Relaxed surfaces of Na2N3Ga3H2 (R3m)

Miller indices refer to the conventional cell with roughly a = 3.2 Å, c = 40.6 Å. A slab's termination, or an adsorbate's site, needn't be the most stable one. Unless it was free, the lattice is the bulk crystal's, which may come from another functional.

A (0001) slab (6 Ga, 4 H, 6 N and 4 Na atoms), relaxed in r2SCAN with the first 8 atoms held:
20
Lattice="3.2047 0 0 0 5.5506 0 0 0 28.1517" pbc="T T F"
N 0 0 11.916
N 1.602 2.775 11.916
Ga 1.602 0.925 12.552
Ga 0 3.7 12.552
N 1.602 0.925 14.561
N 0 3.7 14.561
Ga 0 0 15.115
Ga 1.602 2.775 15.115
Na 0 5.481 7.735
H 1.602 0.895 8.649
H 0 3.742 8.819
Na 0 1.922 10.055
Na 1.602 4.579 10.184
N 1.602 2.78 17.144
N 0 5.548 17.134
Ga 1.602 0.92 17.656
Ga 0 3.709 17.735
H 1.602 0.873 19.356
H 0 3.746 19.386
Na 0 1.835 20.261

A (11-20) slab (21 Ga, 14 H, 21 N and 14 Na atoms), relaxed in r2SCAN:
70
Lattice="5.5506 0 0 1.8502 13.3317 0 0 0 24.434" pbc="T T F"
H 1.115 7.508 6.115
Na 5.161 10.195 6.937
Na 5.491 0.296 7.019
H 3.485 11.641 7.061
Ga 1.87 6.788 7.278
N 3.771 1.832 7.406
N 3.761 6.808 7.416
N 1.926 4.525 7.457
Ga 2.13 2.601 7.678
Ga 3.765 4.958 7.671
H 6.291 11.547 8.6
Na 4.614 13.269 8.677
Na 2.684 10.542 8.786
Ga 4.653 7.463 8.947
H 4.587 9.125 8.912
N 0.998 1.715 8.958
Ga 4.689 2.305 9.017
N 0.959 6.899 9.022
N 4.749 4.289 9.113
Ga 0.993 4.909 9.122
Na 5.511 10.493 10.48
H 3.626 11.732 10.501
N 3.785 1.635 10.625
Ga 1.951 2.276 10.641
N 3.764 6.914 10.622
Ga 1.914 7.494 10.592
H 1.89 9.155 10.563
Na 1.895 13.307 10.555
N 1.956 4.291 10.659
Ga 3.778 4.921 10.671
N 0.997 1.629 12.217
Ga 4.704 2.288 12.217
N 4.729 4.305 12.217
Ga 1.01 4.906 12.217
N 0.997 6.914 12.217
Ga 4.694 7.497 12.217
H 4.687 9.158 12.217
Na 2.767 10.486 12.217
H 6.438 11.712 12.217
Na 4.684 13.271 12.217
N 3.785 1.635 13.809
Ga 1.951 2.276 13.793
N 1.956 4.291 13.775
Ga 3.778 4.921 13.763
N 3.764 6.914 13.812
Ga 1.914 7.494 13.842
H 1.89 9.155 13.871
H 3.626 11.732 13.933
Na 1.895 13.307 13.879
Na 5.511 10.493 13.954
N 4.749 4.289 15.321
Ga 0.993 4.909 15.311
Ga 4.689 2.305 15.417
N 0.959 6.899 15.411
N 0.998 1.715 15.476
Ga 4.653 7.463 15.487
H 4.587 9.125 15.522
Na 2.684 10.542 15.648
H 6.291 11.547 15.834
Na 4.614 13.269 15.757
Ga 2.13 2.601 16.756
Ga 3.765 4.958 16.763
N 3.771 1.832 17.028
N 1.926 4.525 16.977
N 3.761 6.808 17.018
Ga 1.87 6.788 17.156
Na 5.491 0.296 17.415
H 3.485 11.641 17.373
Na 5.161 10.195 17.497
H 1.115 7.508 18.319

A (0001) slab (3 Ga, 2 H, 3 N and 2 Na atoms), relaxed in r2SCAN with the first 4 atoms held:
10
Lattice="3.2047 0 0 -1.6023 2.7753 0 0 0 26.7698" pbc="T T F"
N 0 0 11.916
Ga 1.602 0.925 12.552
N 1.602 0.925 14.561
Ga 0 0 15.115
Na 0 0 7.401
H 1.602 0.925 8.57
Na 0 1.85 10.284
N 0 0 17.059
Ga 1.602 0.925 17.782
H 1.602 0.925 19.326

A (01-18) slab (15 Ga, 10 H, 15 N and 10 Na atoms), relaxed in r2SCAN with the first 19 atoms held:
50
Lattice="3.2047 0 0 0 15.2482 0 0 0 26.8551" pbc="T T F"
Ga 0 7.345 11.288
Ga 1.602 13.188 11.357
H 1.602 2.591 11.823
Na 0 4.42 11.78
N 1.602 6.34 11.788
N 0 12.244 11.891
Na 0 1.054 12.028
H 1.602 14.645 12.166
N 0 9.102 12.263
Ga 1.602 9.138 13.341
Ga 1.602 5.998 13.714
Ga 0 11.841 13.784
H 0 1.244 14.249
Na 1.602 3.073 14.207
N 0 4.993 14.214
N 1.602 10.897 14.317
Na 1.602 14.955 14.454
H 0 13.298 14.592
N 1.602 7.755 14.689
N 0 12.423 7.649
H 0 0.433 8.049
Ga 1.602 11.917 8.383
Ga 0 14.128 8.632
Na 1.602 2.149 8.793
H 0 3.848 9.057
Na 1.602 5.59 9.136
Ga 1.602 8.633 9.195
N 0 7.638 9.294
N 1.602 13.822 9.617
N 1.602 10.418 9.795
Ga 0 10.553 10.925
Ga 0 7.898 15.754
Ga 0 4.645 16.148
Ga 1.602 10.544 16.241
Na 0 1.54 16.537
N 1.602 3.679 16.632
N 0 9.598 16.74
H 1.602 15.094 16.662
N 0 6.396 17.093
H 1.602 11.981 17.069
Na 0 13.627 17.088
Ga 1.602 6.836 18.009
Ga 1.602 2.936 18.407
Ga 0 9.221 18.748
N 0 2.161 18.953
N 1.602 8.292 19.092
H 0 13.76 19.445
H 0 10.685 19.478
Na 1.602 0.434 19.578
Na 1.602 12.182 19.606

A (01-15) slab (12 Ga, 8 H, 12 N and 8 Na atoms), relaxed in r2SCAN with the first 17 atoms held:
40
Lattice="3.2047 0 0 1.6023 14.1113 0 0 0 25.0596" pbc="T T F"
N 1.602 0.091 10.691
N 1.602 11.4 10.697
Na 3.205 9.507 11.02
H 1.602 7.712 11.376
Ga 3.205 0.311 11.746
Ga 1.602 3.051 11.718
Na 3.205 6.233 11.842
H 1.602 4.624 12.264
N 3.205 2.212 12.406
Ga 1.602 11.394 12.654
N 3.205 10.49 13.319
N 1.602 13.292 13.312
Na 1.602 8.597 13.642
H 3.205 6.802 13.998
Ga 3.205 2.141 14.339
Ga 3.205 13.513 14.368
Na 1.602 5.323 14.464
H 3.205 4.48 7.577
Ga 1.602 13.494 7.757
N 3.205 12.515 8.038
N 3.205 1.243 8.155
Na 1.602 10.563 8.206
H 3.205 8.844 8.52
Ga 3.205 3.418 8.719
Na 1.602 7.425 8.918
Ga 1.602 1.249 9.21
N 1.602 3.161 9.754
Ga 3.205 12.309 10.125
H 3.205 3.719 14.838
N 1.602 1.296 14.979
Ga 3.205 10.358 15.348
N 1.602 9.475 15.867
N 3.205 12.298 15.924
Na 3.205 7.802 16.554
H 1.602 5.843 16.771
Ga 1.602 12.882 16.753
Ga 1.602 1.275 17.04
Na 3.205 4.375 17.267
N 3.205 0.416 17.529
H 1.602 2.848 17.479
